Relaxed point defects in Zn6VP3O16 (P1)

Each is one defect in a periodic cell, named by the atoms that it adds and removes. Nearby atoms may have rearranged, and its site needn't be the most stable one. Unless it was free, the lattice is the bulk crystal's, which may come from another functional.

Fe in place of one P atom (FeO48P8V3Zn18, charge -3, atomic moments summing to 3.9 μB), loosely relaxed in r2SCAN:
78
Lattice="-5.3471 -8.2924 0.0195 2.5834 -6.0055 7.6155 -8.0379 2.3235 7.6209" pbc="T T T"
O -4.587 -8.776 1.711
O -2.866 -4.782 1.874
Zn -4.631 -4.233 2.034
O -1.414 -1.399 2.522
O -5.931 -5.512 2.632
P -5.321 -9.447 2.932
O 0.738 -2.53 3.122
O -8.287 -6.922 3.317
O -4.789 -2.647 3.315
V -1.698 -5.439 3.422
O -2.724 -6.988 3.541
O -5.139 -8.623 4.182
O -5.263 -0.358 4.193
O -7.841 -4.321 4.279
O -2.331 -4.23 4.494
Zn -3.517 -11.156 4.834
Zn -9.566 -7.158 4.8
Zn -4.065 -7.183 4.882
Zn -3.579 -2.945 4.897
O -0.376 -5.809 4.954
O -2.621 -1.322 5.306
O -2.482 -9.672 5.492
O -10.439 -5.598 5.488
O -5.085 -5.679 5.551
O -4.825 -11.384 6.18
O -8.374 -7.465 6.445
Fe -0.419 -4.678 6.441
O -4.872 -3.353 6.401
O -10.141 -3.324 6.432
P -7.723 -0.507 6.541
P -7.701 -8.863 6.608
O -2.926 -7.496 6.567
P -5.429 -4.784 6.715
P -10.722 -4.747 6.704
P -2.253 -8.901 6.767
O -6.25 -0.321 6.907
O -6.256 -8.69 7.014
O -6.902 -4.657 7.045
O -0.802 -8.757 7.169
O -2.014 -4.309 7.397
Zn -4.917 -10.042 7.514
Zn -5.039 -1.676 7.464
Zn 2.422 -5.912 7.594
Zn -8.118 -5.97 7.717
O -8.469 -9.607 7.768
Zn -2.835 -5.965 7.769
O 0.605 -5.493 7.845
Zn -10.252 -1.873 7.844
O -8.428 -1.083 7.817
O -9.952 -5.339 7.938
O -3.031 -9.564 7.965
O -4.72 -5.332 8.007
Zn -2.241 -2.892 8.659
O -5.76 -10.689 9.162
O -5.661 -2.306 9.177
O -7.304 -6.699 9.337
O -1.955 -6.667 9.411
Zn -0.064 -6.046 9.534
Zn -7.501 -1.683 9.47
Zn -5.506 -6.07 9.706
Zn -10.759 -5.856 9.696
O -8.397 -3.256 9.915
O -9.594 -7.386 10.015
O -4.218 -7.426 10.086
O -3.267 -3.371 10.196
P -8.165 -7.313 10.538
V -4.987 -11.348 10.594
P -2.797 -7.258 10.595
V -4.892 -3.058 10.571
O -7.609 -8.694 10.854
O -5.681 -4.587 10.936
O -7.973 -6.409 11.734
O -10.477 -10.316 11.89
Zn -7.109 -4.81 12.329
Zn -6.471 -8.923 12.398
O -5.386 -7.427 12.986
O -5.755 -5.115 13.867
O -9.597 -10.636 14.699

Fe in place of one P atom (FeO48P8V3Zn18, charge -1, atomic moments summing to 3.8 μB), loosely relaxed in r2SCAN:
78
Lattice="-5.3471 -8.2924 0.0195 2.5834 -6.0055 7.6155 -8.0379 2.3235 7.6209" pbc="T T T"
O -3.068 -4.668 1.641
O -4.631 -8.913 1.713
Zn -4.887 -4.054 1.927
O -1.473 -1.524 2.532
O -5.899 -5.529 2.602
P -5.379 -9.56 2.942
V -2.199 -5.409 2.982
O 0.678 -2.634 3.163
O -8.272 -6.955 3.309
O -2.922 -6.965 3.322
O -4.745 -2.649 3.321
O -5.212 -8.692 4.164
O -5.267 -0.358 4.179
O -7.851 -4.418 4.317
O -2.39 -4.412 4.323
Zn -4.203 -7.22 4.823
Zn -9.584 -7.148 4.772
Zn -3.589 -11.295 4.874
Zn -3.503 -2.978 4.889
O 0.531 -5.476 5.202
O -2.581 -9.694 5.408
O -2.637 -1.358 5.398
O -5.143 -5.682 5.481
O -4.963 -11.313 6.187
O -8.389 -7.418 6.392
O -2.94 -7.442 6.396
O -4.764 -3.409 6.388
P -2.337 -8.863 6.638
P -7.737 -8.809 6.644
Fe -0.206 -4.697 6.574
P -7.665 -0.635 6.631
P -10.772 -4.77 6.686
P -5.385 -4.815 6.69
O -6.213 -0.474 7.041
O -0.884 -8.711 7.051
O -6.3 -8.587 7.068
O -6.836 -4.62 7.089
O -1.766 -4.382 7.3
Zn -5.034 -9.981 7.506
Zn -4.984 -1.839 7.545
Zn 2.436 -6.003 7.585
Zn -8.103 -5.93 7.649
Zn -10.316 -1.778 7.579
Zn -2.735 -5.933 7.691
O -8.503 -9.46 7.86
O -3.132 -9.467 7.862
O -4.638 -5.412 7.937
O -9.954 -5.322 7.92
O -8.442 -1.261 7.855
O 0.63 -5.561 7.955
O -5.725 -10.602 9.231
O -5.736 -2.438 9.225
O -7.294 -6.575 9.349
O -1.997 -6.705 9.382
Zn -7.559 -10.072 9.473
Zn -7.538 -1.801 9.54
Zn -5.417 -6.072 9.646
Zn -0.116 -6.133 9.609
Zn -10.813 -6.043 9.583
O -4.234 -7.502 10.126
O -9.532 -7.38 10.069
O -8.634 -3.265 10.105
O -3.217 -3.251 10.134
P -8.108 -7.197 10.547
V -4.958 -11.397 10.599
P -2.809 -7.27 10.599
V -4.835 -3.082 10.603
O -7.484 -8.604 10.818
O -5.523 -4.655 10.976
O -7.927 -6.356 11.784
O -10.362 -10.263 11.858
Zn -6.904 -4.862 12.4
Zn -6.386 -8.972 12.45
O -5.328 -7.499 13.032
O -7.94 -11.641 13.094
O -7.611 -9.353 13.99
O -5.69 -5.242 13.988
O -9.629 -10.65 14.743

Fe in place of one P atom (FeO48P8V3Zn18, charge +1, atomic moments summing to 1.9 μB), loosely relaxed in r2SCAN:
78
Lattice="-5.3471 -8.2924 0.0195 2.5834 -6.0055 7.6155 -8.0379 2.3235 7.6209" pbc="T T T"
Zn -5.319 -8.282 0.05
O -4.555 -8.921 1.742
O -3.009 -4.656 1.657
Zn -4.84 -4.093 1.913
Zn -2.687 -0.103 2.103
O -1.44 -1.482 2.427
O -5.907 -5.547 2.537
P -5.368 -9.538 2.939
V -2.188 -5.385 3.036
O -4.748 -2.62 3.233
O 0.625 -2.637 3.213
O -8.264 -6.929 3.351
O -2.92 -6.946 3.353
O -5.269 -0.349 4.141
O -5.244 -8.678 4.167
O -7.782 -4.337 4.254
O -2.453 -4.393 4.364
Zn -3.496 -11.189 4.763
Zn -9.598 -7.157 4.814
Zn -4.257 -7.173 4.802
Zn -3.605 -2.954 4.843
O -2.572 -9.676 5.375
O 0.165 -5.741 5.386
O -2.618 -1.402 5.357
O -5.152 -5.631 5.476
O -4.766 -11.526 6.327
O -8.355 -7.465 6.389
O -2.983 -7.463 6.387
O -4.821 -3.343 6.373
P -7.713 -8.864 6.61
P -2.333 -8.861 6.619
P -7.682 -0.576 6.628
P -5.413 -4.757 6.674
Fe -0.081 -4.751 6.657
P -10.722 -4.735 6.703
O -6.256 -8.673 6.999
O -0.884 -8.687 7.027
O -6.224 -0.413 6.996
O -6.859 -4.609 7.098
O -1.649 -4.619 7.113
Zn -4.992 -9.959 7.581
Zn -8.099 -5.96 7.624
Zn -10.312 -1.759 7.581
Zn -4.994 -1.769 7.555
Zn -2.846 -6.047 7.71
O -8.465 -9.523 7.832
O -3.108 -9.515 7.831
O -8.434 -1.222 7.849
O -9.924 -5.299 7.941
O -4.63 -5.326 7.929
O 0.746 -5.392 8.004
O -5.789 -10.695 9.184
O -5.745 -2.386 9.237
O -7.328 -6.621 9.335
O -1.952 -6.628 9.348
Zn -7.601 -10.073 9.517
Zn -7.565 -1.789 9.52
Zn -5.471 -6.076 9.59
Zn -10.735 -6.007 9.624
O -4.202 -7.449 10.001
O -9.564 -7.458 10.06
O -3.28 -3.239 10.191
O -8.586 -3.219 10.266
P -8.141 -7.237 10.536
P -2.802 -7.235 10.543
V -4.95 -11.383 10.586
V -4.912 -3.108 10.608
O -7.486 -8.619 10.844
O -5.609 -4.685 10.941
O -8.022 -6.363 11.76
O -10.555 -10.418 11.959
Zn -6.859 -5.025 12.402
Zn -6.348 -8.953 12.468
O -5.41 -7.368 12.993
O -7.894 -11.61 13.113
O -7.56 -9.322 14.002
O -5.726 -5.16 14.031
O -9.586 -10.585 14.75

Fe in place of one P atom (FeO48P8V3Zn18, charge +3, atomic moments summing to 3.7 μB), loosely relaxed in r2SCAN:
78
Lattice="-5.3471 -8.2924 0.0195 2.5834 -6.0055 7.6155 -8.0379 2.3235 7.6209" pbc="T T T"
Zn -5.337 -8.238 0.055
O -3.007 -4.668 1.648
O -4.56 -8.904 1.741
Zn -4.84 -4.099 1.9
O -1.443 -1.465 2.449
O -5.898 -5.552 2.55
P -5.362 -9.535 2.936
V -2.188 -5.389 3.027
O -4.735 -2.627 3.232
O 0.637 -2.627 3.207
O -2.921 -6.96 3.351
O -8.266 -6.934 3.36
O -5.263 -0.35 4.137
O -5.24 -8.665 4.166
O -7.764 -4.339 4.261
O -2.46 -4.401 4.36
Zn -3.507 -11.196 4.784
Zn -9.603 -7.15 4.797
Zn -4.247 -7.167 4.791
Zn -3.599 -2.964 4.844
O -2.562 -9.681 5.359
O 0.152 -5.753 5.409
O -2.627 -1.41 5.37
O -10.468 -5.604 5.501
O -5.146 -5.631 5.465
O -4.787 -11.513 6.316
O -8.376 -7.47 6.39
O -2.99 -7.469 6.375
O -10.114 -3.317 6.385
O -4.824 -3.346 6.369
P -7.722 -8.863 6.623
P -2.335 -8.864 6.609
P -7.687 -0.558 6.633
P -5.404 -4.764 6.676
P -10.704 -4.728 6.711
Fe -0.093 -4.739 6.657
O -6.265 -8.667 7
O -0.881 -8.691 7.011
O -6.219 -0.429 6.974
O -6.863 -4.632 7.06
O -1.658 -4.607 7.116
Zn -4.997 -9.963 7.58
Zn -8.103 -5.967 7.621
Zn -4.997 -1.774 7.567
Zn -10.31 -1.748 7.579
Zn -2.837 -6.052 7.694
O -8.471 -9.527 7.842
O -3.106 -9.519 7.82
O -8.433 -1.215 7.85
O -9.923 -5.3 7.949
O -4.631 -5.333 7.925
O 0.744 -5.353 8.016
O -5.783 -10.691 9.194
O -5.749 -2.405 9.237
O -7.321 -6.629 9.327
O -1.951 -6.629 9.347
Zn -7.597 -10.086 9.531
Zn -7.563 -1.788 9.526
Zn -5.464 -6.091 9.586
Zn -10.738 -6.021 9.626
Zn -0.106 -6.095 9.696
O -4.198 -7.455 10.015
O -9.56 -7.462 10.06
O -3.283 -3.224 10.246
O -8.584 -3.217 10.276
P -8.134 -7.242 10.528
P -2.789 -7.246 10.538
V -4.943 -11.384 10.584
V -4.928 -3.12 10.617
O -7.474 -8.614 10.85
O -5.608 -4.713 10.943
O -8.028 -6.332 11.732
O -5.264 -2.162 11.959
Zn -6.852 -5.019 12.415
Zn -6.319 -8.959 12.466
O -5.45 -7.335 12.989
O -5.717 -5.138 14.046
O -9.576 -10.572 14.724

Fe in place of one P atom (FeO48P8V3Zn18, charge -2, atomic moments summing to 4.8 μB), loosely relaxed in r2SCAN:
78
Lattice="-5.3471 -8.2924 0.0195 2.5834 -6.0055 7.6155 -8.0379 2.3235 7.6209" pbc="T T T"
O -3.057 -4.671 1.688
Zn -4.89 -4.157 2.004
O -1.315 -1.539 2.129
O -5.973 -5.588 2.645
P -5.297 -9.555 2.762
Zn -2.747 -0.492 2.832
V -2.21 -5.411 3.076
O 0.665 -2.618 3.21
O -8.42 -6.935 3.302
O -5.011 -2.688 3.336
O -2.88 -6.954 3.397
O -5.315 -8.55 3.872
O -7.903 -4.418 4.318
O -2.498 -4.389 4.373
O -2.79 -1.273 4.66
Zn -9.74 -7.16 4.848
Zn -3.639 -2.941 4.838
Zn -3.619 -11.237 4.899
O -2.694 -9.646 5.408
Zn -4.653 -7.518 5.377
O 0.205 -5.628 5.49
O -5.171 -5.662 5.582
O -8.424 -7.188 6.239
Fe -7.527 -8.808 6.281
O -4.836 -11.628 6.385
O -4.805 -3.331 6.369
O -2.937 -7.469 6.518
P -7.68 -0.631 6.597
P -2.323 -8.887 6.667
O -5.715 -8.563 6.68
P -0.026 -4.772 6.729
P -10.828 -4.708 6.715
P -5.347 -4.733 6.758
O -6.219 -0.476 6.95
O -0.841 -8.761 6.957
O -1.488 -4.617 7.115
O -6.763 -4.556 7.279
Zn -8.111 -5.898 7.541
Zn -4.961 -10.028 7.577
Zn 2.505 -6.016 7.64
Zn -10.3 -1.79 7.64
Zn -4.869 -1.69 7.553
O -8.364 -9.699 7.726
Zn -2.636 -5.968 7.771
O -8.407 -1.289 7.835
O -3.024 -9.593 7.883
O 0.76 -5.302 7.937
O -9.955 -5.217 7.923
O -4.492 -5.259 7.98
O -5.764 -10.626 9.218
O -12.44 -6.723 9.203
O -5.687 -2.324 9.238
O -7.31 -6.581 9.283
Zn -7.619 -10.079 9.404
O -1.94 -6.775 9.451
Zn -7.528 -1.81 9.531
Zn -5.477 -5.961 9.574
Zn -10.705 -5.935 9.637
O -4.322 -7.445 9.937
O -9.534 -7.408 10.026
O -8.606 -3.205 10.232
O -3.258 -3.208 10.254
P -8.104 -7.206 10.484
V -5.033 -11.427 10.609
P -2.946 -7.273 10.557
V -4.892 -3.046 10.634
O -7.48 -8.608 10.772
O -5.659 -4.599 10.957
O -7.944 -6.351 11.717
O -2.913 -6.302 11.712
O -10.514 -10.314 11.952
Zn -6.43 -8.965 12.426
Zn -6.98 -4.867 12.436
O -5.403 -7.458 12.987
O -8.116 -11.609 13.131
O -7.656 -9.306 13.96
O -5.724 -5.226 14.002
O -9.665 -10.541 14.833

Fe in place of one P atom (FeO48P8V3Zn18, atomic moments summing to 2.8 μB), loosely relaxed in r2SCAN:
78
Lattice="-5.3471 -8.2924 0.0195 2.5834 -6.0055 7.6155 -8.0379 2.3235 7.6209" pbc="T T T"
O -3.062 -4.676 1.63
O -4.6 -8.893 1.735
Zn -4.88 -4.082 1.926
O -1.459 -1.494 2.491
O -5.908 -5.559 2.568
P -5.375 -9.541 2.945
V -2.201 -5.393 2.991
O 0.664 -2.625 3.177
O -2.923 -6.951 3.343
O -8.273 -6.946 3.342
O -4.783 -2.658 3.297
O -5.218 -8.693 4.181
O -5.267 -0.379 4.2
O -7.81 -4.357 4.257
O -2.425 -4.38 4.31
Zn -3.477 -11.197 4.774
Zn -9.583 -7.171 4.807
Zn -4.235 -7.187 4.813
Zn -3.581 -2.982 4.873
O 0.326 -5.548 5.239
O -2.507 -9.669 5.376
O -2.623 -1.409 5.384
O -5.147 -5.649 5.488
O -4.717 -11.455 6.24
O -8.344 -7.459 6.39
O -2.986 -7.468 6.395
O -4.798 -3.374 6.402
P -7.713 -8.862 6.63
P -2.318 -8.858 6.627
Fe -0.115 -4.707 6.622
P -7.692 -0.568 6.632
P -10.735 -4.754 6.691
P -5.413 -4.783 6.692
O -6.263 -8.679 7.037
O -6.233 -0.411 7.015
O -0.875 -8.665 7.059
O -6.866 -4.609 7.081
O -1.696 -4.669 7.176
Zn -4.985 -10.026 7.514
Zn -5.004 -1.774 7.539
Zn -8.101 -5.955 7.633
Zn -10.319 -1.76 7.577
Zn -2.838 -14.251 7.664
Zn -2.85 -6.06 7.746
O -8.484 -9.501 7.849
O -3.102 -9.506 7.836
O -9.939 -5.32 7.931
O -8.45 -1.21 7.854
O -4.668 -5.375 7.951
O 0.682 -5.429 8.021
O -5.76 -10.68 9.183
O -5.748 -2.401 9.216
O -7.321 -6.609 9.34
O -1.992 -6.682 9.4
Zn -7.566 -10.064 9.503
Zn -7.559 -1.784 9.524
Zn -5.465 -6.071 9.647
Zn -10.773 -6.021 9.611
Zn -0.126 -6.119 9.661
O -4.24 -7.471 10.097
O -9.557 -7.424 10.077
O -3.245 -3.262 10.115
O -8.623 -3.241 10.146
P -8.132 -7.218 10.548
V -4.959 -11.399 10.584
P -2.823 -7.266 10.603
V -4.864 -3.09 10.578
O -7.49 -8.611 10.844
O -5.587 -4.648 10.965
O -7.974 -6.348 11.768
O -10.401 -10.323 11.875
Zn -6.906 -4.912 12.409
Zn -6.351 -8.952 12.469
O -5.392 -7.392 13.012
O -7.89 -11.623 13.098
O -7.571 -9.337 14.002
O -5.727 -5.162 14.018
O -9.598 -10.618 14.73

Fe in place of one P atom (FeO48P8V3Zn18, charge +2, atomic moments summing to 1 μB), loosely relaxed in r2SCAN:
78
Lattice="-5.3471 -8.2924 0.0195 2.5834 -6.0055 7.6155 -8.0379 2.3235 7.6209" pbc="T T T"
O -3.005 -4.696 1.621
O -4.601 -8.907 1.745
Zn -4.823 -4.118 1.883
O -1.484 -1.443 2.469
O -5.902 -5.539 2.563
P -5.401 -9.527 2.952
V -2.158 -5.417 2.987
O -4.731 -2.651 3.207
O 0.594 -2.623 3.224
O -2.897 -6.976 3.329
O -8.266 -6.939 3.343
O -5.269 -8.651 4.177
O -5.163 -0.406 4.178
O -7.795 -4.365 4.309
O -2.404 -4.398 4.301
Zn -9.697 -7.056 4.682
Zn -3.599 -11.269 4.843
Zn -4.21 -7.178 4.781
Zn -3.659 -3.09 4.805
O -2.586 -1.492 5.262
O -2.644 -9.709 5.375
O 0.157 -5.67 5.472
O -5.117 -5.634 5.472
O -8.388 -7.355 6.335
O -4.836 -11.667 6.364
O -2.997 -7.476 6.382
O -4.793 -3.355 6.377
O -10.127 -3.317 6.396
Fe -7.681 -8.855 6.592
P -2.365 -8.88 6.604
P -7.678 -0.543 6.623
P -5.383 -4.781 6.687
P -0.08 -4.789 6.671
P -10.738 -4.719 6.709
O -6.1 -8.708 7.005
O -0.905 -8.719 6.985
O -6.215 -0.384 7.002
O -6.834 -4.611 7.084
O -1.528 -4.634 7.089
Zn -5.054 -1.794 7.537
Zn -2.793 -14.26 7.649
Zn -4.934 -10.17 7.605
Zn -2.764 -5.984 7.641
Zn -10.299 -1.734 7.572
Zn -8.107 -5.875 7.683
O -3.118 -9.523 7.838
O -8.433 -1.185 7.849
O -8.498 -9.568 7.904
O -9.947 -5.32 7.934
O -4.605 -5.35 7.93
O 0.712 -5.341 7.916
O -5.788 -10.668 9.241
O -5.745 -2.384 9.235
O -7.279 -6.648 9.306
O -1.966 -6.629 9.344
Zn -7.561 -1.764 9.527
Zn -7.602 -10.132 9.602
Zn -10.771 -6.055 9.616
Zn -0.107 -6.052 9.591
Zn -5.435 -6.05 9.618
O -9.527 -7.448 10.02
O -4.201 -7.426 10.097
O -8.573 -3.256 10.169
O -3.276 -3.308 10.218
P -2.765 -7.25 10.545
P -8.108 -7.236 10.516
V -4.939 -11.384 10.622
V -4.922 -3.108 10.612
O -7.473 -8.621 10.852
O -5.658 -4.662 10.961
O -7.991 -6.338 11.72
O -10.523 -10.388 11.938
Zn -6.976 -4.884 12.42
Zn -6.323 -8.933 12.479
O -5.372 -7.375 13.006
O -7.944 -11.586 13.1
O -5.725 -5.144 14.005
O -9.598 -10.569 14.751
